Relaxed surfaces of KPO3 (P213)

Miller indices refer to the conventional cell with roughly a = 10.1 Å. A slab's termination, or an adsorbate's site, needn't be the most stable one. Unless it was free, the lattice is the bulk crystal's, which may come from another functional.

A (110) slab (24 K, 72 O and 24 P atoms), relaxed in r2SCAN with the first 50 atoms held:
120
Lattice="10.1175 0 0 0 14.3084 0 0 0 29.7214" pbc="T T F"
O 9.184 12.633 12.095
O 3.519 10.547 12.213
O 5.797 5.003 12.32
O 9.464 8.632 12.293
P 5.267 1.91 12.44
O 5.536 9.12 12.505
K 2.308 0 12.758
O 6.599 2.718 12.888
O 3.319 4.762 12.857
K 0.567 4.379 13.072
K 2.751 7.468 13.072
K 6.649 12.98 13.072
O 8.082 4.7 13.27
P 6.685 4.242 13.443
O 4.373 1.647 13.603
P 3.433 11.102 13.737
O 4.069 12.446 13.817
K 9.551 10.731 13.874
P 5.791 9.435 14.075
O 2.035 10.929 14.195
O 6.798 10.516 14.257
K 8.527 7.154 14.4
O 4.321 9.98 14.499
O 5.993 8.131 14.748
O 6.048 4.322 14.787
O 0.99 6.409 14.934
O 0.934 2.6 14.974
O 9.38 0.752 15.223
K 3.468 3.577 15.321
O 1.74 0.215 15.465
O 7.094 14.11 15.527
P 0.732 1.297 15.647
K 4.492 0 15.848
O 9.128 12.593 15.904
P 8.492 13.938 15.985
O 9.432 9.084 16.119
P 1.626 6.489 16.279
O 3.023 6.032 16.451
K 7.81 3.263 16.649
K 5.626 6.353 16.649
K 1.59 12.059 16.649
O 1.54 8.013 16.834
O 8.378 5.97 16.864
K 7.366 10.731 16.963
O 0.477 1.611 17.217
P 0.208 8.822 17.281
O 4.405 2.1 17.428
O 0.738 5.728 17.401
O 8.577 0.184 17.508
O 4.125 12.407 17.626
O 1.17 9.464 7.762
O 1.799 13.338 7.968
O 9.329 7.933 8.059
O 1.585 7.015 8.43
O 6.913 7.472 8.477
P 0.747 8.241 8.464
O 8.643 5.542 8.654
K 4.309 7.174 8.685
P 8.267 6.966 8.806
O 0.934 1.028 9.284
K 2.406 10.994 9.292
P 1.706 13.927 9.312
K 1.091 4.708 9.392
K 5.562 13.552 9.606
K 7.871 10.159 9.717
O 8.26 12.772 9.72
O 9.432 2.822 9.894
K 7.164 3.883 10.003
O 0.502 8.687 10.047
O 0.654 13.028 10.222
O 2.945 13.975 10.151
O 4.321 9.213 10.297
O 8.516 7.407 10.367
P 0.077 1.698 10.491
O 4.131 5.237 10.456
P 9.256 13.23 10.732
O 9.151 0.525 10.845
O 5.706 11.222 11.062
P 9.874 7.761 11.159
O 0.579 6.549 11.435
P 4.832 10.062 11.4
O 4.587 3.01 11.455
O 5.737 0.789 11.596
O 0.965 1.985 11.646
P 4.318 4.575 11.771
P 9.377 6.156 17.951
O 6.024 8.747 18.075
O 0.678 9.943 18.126
P 9.891 0.669 18.321
O 5.638 4.183 18.286
O 9.646 7.721 18.267
P 4.815 2.97 18.562
O 0.647 13.818 18.66
O 4.092 10.206 18.877
P 4.197 11.81 18.99
P 5.135 9.033 19.23
O 9.19 5.495 19.266
O 9.38 1.518 19.424
O 3.457 3.325 19.354
O 5.713 12.012 19.5
O 8.003 11.065 19.57
O 5.56 2.044 19.674
K 2.105 6.848 19.718
O 4.373 7.909 19.828
K 2.812 0.572 20.004
O 3.202 12.268 20.002
K 0.503 11.488 20.115
K 6.15 6.024 20.33
O 5.992 9.703 20.437
P 6.765 11.112 20.409
K 7.465 14.046 20.43
P 3.208 3.765 20.915
K 9.367 3.558 21.037
O 3.584 5.189 21.067
O 1.855 3.26 21.245
P 5.806 2.49 21.257
O 6.644 3.716 21.292
O 4.27 2.798 21.663
O 6.858 11.701 21.754
O 6.229 1.268 21.959

A (111) slab (24 K, 72 O and 24 P atoms), relaxed in r2SCAN with the first 54 atoms held:
120
Lattice="14.3084 0 0 7.1542 12.3914 0 0 0 28.5517" pbc="T T F"
O 14.093 6.235 11.72
O 16.17 9.088 11.72
O 12.661 9.46 11.72
P 8.157 2.784 12.318
P 5.487 3.935 12.318
P 7.819 5.672 12.318
O 12.698 4.192 12.421
O 18.637 8.9 12.421
O 11.59 11.69 12.421
K 16.557 5.429 12.601
K 10.731 7.729 12.601
K 15.636 11.625 12.601
O 6.587 2.811 12.722
O 8.581 4.299 12.722
O 6.295 5.282 12.722
P 13.676 2.998 12.924
P 19.182 10.345 12.924
P 10.067 11.44 12.924
O 8.83 1.867 13.266
O 4.356 3.811 13.266
O 8.277 6.714 13.266
O 2.454 0.289 13.59
O 12.831 1.981 13.59
K 14.308 8.261 13.621
O 6.177 10.121 13.59
O 14.839 3.576 13.654
O 9.986 10.144 13.654
O 18.1 11.063 13.654
K 0 0 14.769
K 10.731 1.14 14.93
K 2.775 2.528 14.93
O 16.21 6.934 14.862
O 12.209 7.278 14.862
K 7.956 8.724 14.93
O 14.507 10.571 14.862
K 7.154 4.13 15.679
O 6.402 0.221 15.933
O 10.916 5.434 15.933
O 4.144 6.736 15.933
P 16.883 6.347 16.042
P 11.363 6.989 16.042
P 14.679 11.448 16.042
K 13.995 4.312 16.192
K 17.885 9.964 16.192
K 11.045 10.507 16.192
O 16.701 4.899 16.344
O 10.201 7.87 16.344
O 16.023 12.014 16.344
O 4.554 1.73 16.695
O 15.054 1.798 16.695
O 10.533 3.079 16.695
O 6.375 7.582 16.695
O 8.339 10.847 16.695
O 19.533 12.138 16.695
K 0 0 7.974
O 14.51 2.266 9.05
O 9.016 11.084 9.05
O 19.399 11.433 9.05
K 14.308 8.261 9.993
O 13.591 4.338 10.098
O 18.065 9.601 10.098
O 11.27 10.844 10.098
P 14.701 3.153 10.218
P 9.688 10.475 10.218
P 18.535 11.155 10.218
K 3.712 1.881 10.285
K 10.824 2.274 10.285
K 6.927 8.237 10.285
O 16.038 3.687 10.569
O 9.482 9.05 10.569
O 17.405 12.046 10.569
O 11.725 5.865 10.827
O 17.675 7.222 10.827
O 13.525 11.696 10.827
O 8.36 2.574 10.875
O 5.203 3.864 10.875
O 7.899 5.953 10.875
P 13.013 5.303 11.264
P 17.518 8.618 11.264
P 12.394 10.862 11.264
O 14.108 2.356 11.521
O 19.522 11.04 11.521
O 9.295 11.387 11.521
P 5.877 1.207 17.096
P 10.324 4.486 17.096
P 5.261 6.698 17.096
O 12.32 6.898 17.382
O 16.483 7.22 17.382
O 14.122 10.665 17.382
O 6.956 2.118 17.54
O 8.996 4.965 17.54
O 5.511 5.308 17.54
P 14.984 1.528 18.154
P 8.139 11.042 18.154
P 19.802 12.213 18.154
O 5.574 0.113 18.304
K 9.364 1.392 18.291
K 3.678 3.586 18.291
O 11.424 4.771 18.304
K 8.421 7.413 18.291
O 4.464 7.508 18.304
K 14.308 8.261 18.467
O 1.433 0.156 18.563
O 13.457 1.163 18.563
O 6.573 11.073 18.563
P 11.908 6.206 18.807
P 17.289 7.209 18.807
P 13.729 11.368 18.807
O 15.466 2.575 19.099
O 8.805 10.101 19.099
O 18.653 12.107 19.099
O 17.151 5.882 19.465
O 13.205 6.046 19.527
O 10.827 6.989 19.465
O 16.778 8.413 19.527
O 12.942 10.324 19.527
O 14.947 11.912 19.465
K 15.083 4.637 20.456
K 10.782 9.402 20.456
K 17.06 10.744 20.456

A (100) slab (24 K, 72 O and 24 P atoms), relaxed in r2SCAN with the first 72 atoms held:
120
Lattice="10.1175 0 0 0 10.1175 0 0 0 36.7833" pbc="T T F"
O 4.321 0.477 12.344
K 1.59 3.468 12.394
P 5.791 9.91 12.429
O 0.686 6.048 12.543
O 4.125 4.405 12.839
K 2.751 7.81 13.111
K 7.366 2.751 13.555
O 5.993 9.464 13.827
O 9.432 0.99 14.123
P 4.327 4.851 14.236
O 5.797 5.536 14.322
K 8.527 8.527 14.272
O 0.654 3.023 14.928
O 3.319 5.745 14.873
P 0.208 1.626 15.13
O 4.582 3.519 15.124
O 8.082 5.993 15.209
O 0.99 8.378 15.177
K 0.567 5.626 15.295
O 1.54 0.738 15.385
P 6.685 5.791 15.654
P 1.626 9.385 16.07
O 6.599 4.321 16.339
K 5.626 9.551 16.429
O 6.048 6.798 16.548
O 3.023 9.184 16.516
O 9.641 1.54 16.6
P 5.267 3.433 16.594
O 5.712 2.035 16.796
O 8.378 9.432 16.852
O 0.738 9.641 17.402
P 9.385 0.208 17.488
K 3.468 6.649 17.453
O 4.373 4.069 17.602
O 0.934 5.712 17.898
K 2.308 2.308 18.17
K 7.81 7.366 18.614
O 9.184 0.654 18.886
O 5.745 9.128 19.181
K 6.649 1.59 19.331
P 0.732 5.267 19.295
O 9.38 4.582 19.381
O 1.74 4.373 19.931
O 4.405 7.094 19.987
O 4.069 1.74 20.235
O 0.477 6.599 20.183
P 4.851 8.492 20.189
O 7.094 4.125 20.267
K 4.492 4.492 20.354
O 3.519 9.38 20.444
P 8.492 4.327 20.713
P 3.433 0.732 21.129
O 8.577 5.797 21.398
K 9.551 0.567 21.488
O 2.035 0.934 21.575
O 9.128 3.319 21.607
P 9.91 6.685 21.653
O 5.536 8.577 21.659
O 6.798 0.686 21.911
O 9.464 8.082 21.855
O 4.321 0.477 22.461
K 1.59 3.468 22.511
P 5.791 9.91 22.547
O 0.686 6.048 22.661
O 4.125 4.405 22.956
K 2.751 7.81 23.229
K 7.366 2.751 23.672
O 5.993 9.464 23.945
O 9.432 0.99 24.24
P 4.327 4.851 24.354
O 5.797 5.536 24.44
K 8.527 8.527 24.389
O 1.136 5.403 7.791
K 2.224 2.463 8.331
O 5.732 9.278 9.065
P 0.862 5.174 9.215
K 6.621 1.522 9.298
O 9.539 4.388 9.305
O 4.458 7.137 9.831
O 1.861 4.365 9.994
O 0.507 6.522 10.03
P 4.893 8.528 10.022
O 4.11 1.754 10.108
O 7.187 3.976 10.08
K 4.629 4.684 10.329
O 3.518 9.395 10.324
P 8.57 4.207 10.573
P 3.457 0.732 10.991
O 8.63 5.662 11.265
O 2.043 0.979 11.382
K 9.567 0.468 11.53
O 9.14 3.175 11.498
P 9.916 6.622 11.486
O 5.552 8.604 11.528
O 9.437 8.013 11.677
O 6.804 0.707 11.818
O 3.314 5.766 24.965
O 0.68 2.954 25.107
P 0.201 1.563 25.297
O 4.565 3.546 25.255
K 0.551 5.527 25.254
O 0.977 8.234 25.285
O 8.074 6.038 25.401
O 1.488 0.603 25.518
P 6.661 5.791 25.792
P 1.548 9.266 26.211
O 6.6 4.336 26.46
K 5.488 9.743 26.454
O 6.008 6.813 26.675
O 2.931 9.034 26.703
O 9.611 1.464 26.753
P 5.225 3.469 26.761
O 8.256 9.424 26.789
O 5.66 2.078 26.952
K 3.497 6.58 27.485
O 0.579 9.447 27.478
P 9.255 0.115 27.568
O 4.385 4.219 27.718
K 7.893 7.522 28.452
O 8.981 0.345 28.992
